Computed properties of AgAlSiTeSe3 (P1)

AgAlSiTeSe3 was built from AgAlSiTe4 (I-4; itself a constructed crystal) by replacing 75% of the Te by Se in an ordered pattern.

How was it computed?
Structure relaxed by r2SCAN in our DFT code. Also run on that structure: the hybrid HSE06 (VASP). Relaxed separately: PBEsol (our DFT code).

Computing times, on virtual CPUs of a shared AMD EPYC server
Method | k-points | One run
r2SCAN (our DFT code) | 5×5×5 | 2.1 min on 1 CPU
PBEsol (our DFT code) | 5×5×5 | 88 s on 1 CPU
TASK (GPAW) | 5×5×5 | not given
HSE06 (VASP) | 3×3×3 | not given
One run is the wall time to compute the 7-atom cell from scratch, at fixed geometry with those k-points, plus any analysis of its bands, orbitals and charges, which differs between methods.

Spin-orbit coupling is left out of the properties listed below, though the crystal holds Te.

Where are the atoms?
The crystal is triclinic (P1). Its primitive cell in fractional coordinates:
a, b, c = 6.68, 6.818, 6.794 Å; α, β, γ = 129.12°, 127.02°, 77.4°
Al 0.2429 0.7471 0.4823
Si 0.5046 0.4901 0.0005
Ag 0.9922 0.0038 0.0035
Te 0.4285 0.8843 0.0321
Se 0.1441 0.1404 0.5521
Se 0.8523 0.3961 0.9914
Se 0.5854 0.5883 0.4381

What is known of its stability?
At 0 K, r2SCAN finds no imaginary vibration at the zone centre. Its r2SCAN energy of mixing from AgAlSiTe4 and AgAlSiSe4 in the I-4 structure is +10 meV/atom.

What does the calculation predict?
Property | Method and value
Band gap (eV) | r2SCAN gives 2.18, HSE06 gives 2.70, PBEsol gives 1.75
Formation energy (eV/atom) | r2SCAN gives −0.545, PBEsol gives −0.422
Volume per atom (Å³) | r2SCAN gives 26.43, PBEsol gives 25.26
Mean static permittivity | r2SCAN gives 9.0, PBEsol gives 10.5
Bulk modulus (GPa) | PBEsol gives 37

In r2SCAN the gap is indirect; the valence edge is mainly Se p and Te p.